Hexagonal Fe3GeS4O from first principles

This crystal was modelled from V3GeS4O (P-6m2; itself a randomly generated crystal) by replacing V by Fe.

The geometry is from PBE (VASP, 520 eV cutoff) under symmetry constraints. Single-point runs followed with SCAN (VASP). Values from the machine-learned potential PET-OMat-S follow a separate relaxation.

Computing times, on virtual CPUs of a shared server
Method | k-points | One run
PBE (VASP) | 5×5×9 | 3.4 min on 2 CPUs
SCAN (VASP) | 5×5×9 | 9.7 min on 4 CPUs
PET-OMat-S | n/a | under 1 s on 1 CPU
One run is the wall time to compute the 9-atom cell from scratch, at fixed geometry with those k-points, plus any analysis of its bands, orbitals and charges, which differs between methods.

The density of states is a broadened average over interpolated bands, and can be 20% or more from the value at the Fermi level itself. The formation energy's elemental references include the S8 molecule. The spins were started parallel, and another order may lie lower.

data_Fe3GeS4O
_symmetry_space_group_name_H-M 'P-6m2'
_symmetry_Int_Tables_number 187
_cell_length_a 7.038
_cell_length_b 7.038
_cell_length_c 3.575
_cell_angle_alpha 90
_cell_angle_beta 90
_cell_angle_gamma 120
loop_
_atom_site_label
_atom_site_fract_x
_atom_site_fract_y
_atom_site_fract_z
O1 0.6667 0.3333 0.5
S1 0.2897 0.1448 0
S2 0.3333 0.6667 0.5
Fe1 0.1378 0.2756 0.5
Ge1 0.6667 0.3333 0

Formation energy (eV/atom): PBE gives −0.219
Spin moment per atom (μB): PBE gives 1.24, SCAN gives 1.33
Volume per atom (Å³): PBE gives 17.04, PET-OMat-S gives 18.64
Bulk modulus (GPa): PET-OMat-S gives 74
Density of states at E_F (states/eV per atom): PBE gives 1.05, SCAN gives 0.51

It has no band gap in PBE, and the states at the Fermi level are mainly Fe d. Local-orbital PBE in the program CP2K has no result, as it didn't converge within the allowed steps.

At 0 K, PET-OMat-S finds it unstable, with imaginary vibration at the zone centre (down to 87i cm⁻¹).